Relaxed structures: I41/a BaWO4(001) on Pa-3 RuS2(100)

1 cell of BaWO4(001) on 1 of RuS2(100), with [010] along [010]; the film is strained by +0.2% and +0.2% in the plane and −0.8% along its normal. The learned potential PET-MAD placed the film on the substrate, for up to three pairs of terminations. DFT then relaxed up to 6 Å on each side of the interface, with the rest of the substrate held and the rest of the film rigid, and the same atoms of each slab alone.

The interface (6 Ba, 24 O, 16 Ru, 32 S and 6 W atoms), relaxed in r2SCAN+rVV10:
84
Lattice="5.6178 0 0 0 5.6178 0 0 0 53.76" pbc="T T F"
S 4.988 0.564 6.927
S 3.441 3.375 6.931
Ru 5.586 2.696 7.628
Ru 2.845 5.503 7.63
S 2.179 2.099 8.133
S 0.631 4.908 8.135
S 4.995 2.156 9.698
S 3.435 4.965 9.701
Ru 2.824 2.804 10.342
Ru 5.607 5.613 10.341
S 2.17 0.631 10.982
S 0.641 3.44 10.981
S 4.989 0.629 12.525
S 3.438 3.438 12.525
Ru 2.809 0 13.153
Ru 0 2.809 13.153
S 2.18 2.18 13.782
S 0.629 4.989 13.782
S 4.989 2.18 15.334
S 3.438 4.989 15.334
Ru 0 0 15.962
Ru 2.809 2.809 15.962
S 2.18 0.629 16.591
S 0.629 3.438 16.591
S 4.989 0.629 18.142
S 3.438 3.438 18.142
Ru 2.809 0 18.771
Ru 0 2.809 18.771
S 2.18 2.18 19.4
S 0.629 4.989 19.4
S 4.989 2.18 20.951
S 3.438 4.989 20.951
Ru 0 0 21.58
Ru 2.809 2.809 21.58
S 2.18 0.629 22.209
S 0.629 3.438 22.209
S 4.984 0.625 23.752
S 3.44 3.438 23.751
Ru 5.614 2.8 24.384
Ru 2.81 5.612 24.39
S 2.18 2.179 25.029
S 0.626 4.98 25.033
S 4.982 2.123 26.547
S 3.44 4.941 26.579
Ru 2.804 2.736 27.136
Ru 0.009 5.553 27.138
S 2.18 0.608 27.761
S 0.622 3.384 27.754
O 5.068 0.488 29.247
O 3.476 3.018 29.276
W 4.326 1.771 30.24
Ba 1.544 4.606 30.389
O 5.607 2.522 31.241
O 3.104 1.015 31.309
O 3.087 3.816 32.453
O 5.616 5.356 32.462
Ba 1.527 1.789 33.422
W 4.341 4.596 33.452
O 3.539 0.215 34.453
O 5.133 3.356 34.454
O 0.728 0.214 35.545
O 2.321 3.353 35.547
Ba 4.334 1.783 36.556
W 1.523 4.592 36.556
O 0.285 3.795 37.567
O 2.762 5.391 37.566
O 0.286 0.985 38.663
O 2.764 2.581 38.66
W 1.526 1.784 39.671
Ba 4.333 4.592 39.672
O 2.324 0.547 40.683
O 0.73 3.023 40.682
O 5.13 0.544 41.776
O 3.537 3.023 41.774
W 4.333 1.783 42.781
Ba 1.526 4.594 42.775
O 3.071 1.004 43.776
O 5.594 2.566 43.774
O 3.026 3.761 44.874
O 0.021 5.427 44.874
W 4.332 4.594 45.801
Ba 1.524 1.787 45.905
O 3.527 0.179 46.812
O 5.136 3.392 46.813

The strained slab of I41/a BaWO4(001) alone (6 Ba, 24 O and 6 W atoms), relaxed in r2SCAN+rVV10:
36
Lattice="5.6178 0 0 0 5.6178 0 0 0 30.72" pbc="T T F"
O 5.13 0.588 6.677
O 3.528 2.979 6.678
Ba 1.518 4.59 7.578
W 4.328 1.782 7.699
O 3.025 0.943 8.627
O 0.011 2.621 8.631
O 3.069 3.804 9.693
O 5.587 5.377 9.691
Ba 1.519 1.781 10.71
W 4.329 4.59 10.69
O 3.533 0.212 11.698
O 5.126 3.353 11.699
O 0.722 0.211 12.79
O 2.315 3.35 12.792
Ba 4.328 1.78 13.802
W 1.517 4.589 13.801
O 0.278 3.792 14.812
O 2.755 5.388 14.811
O 0.28 0.982 15.908
O 2.758 2.578 15.905
W 1.519 1.781 16.917
Ba 4.327 4.589 16.917
O 2.317 0.544 17.928
O 0.724 3.02 17.927
O 5.124 0.541 19.021
O 3.531 3.02 19.02
W 4.326 1.78 20.026
Ba 1.519 4.591 20.02
O 3.064 1.001 21.021
O 5.588 2.563 21.019
O 3.019 3.758 22.12
O 0.015 5.424 22.12
W 4.325 4.591 23.046
Ba 1.517 1.784 23.151
O 3.521 0.176 24.057
O 5.13 3.389 24.058
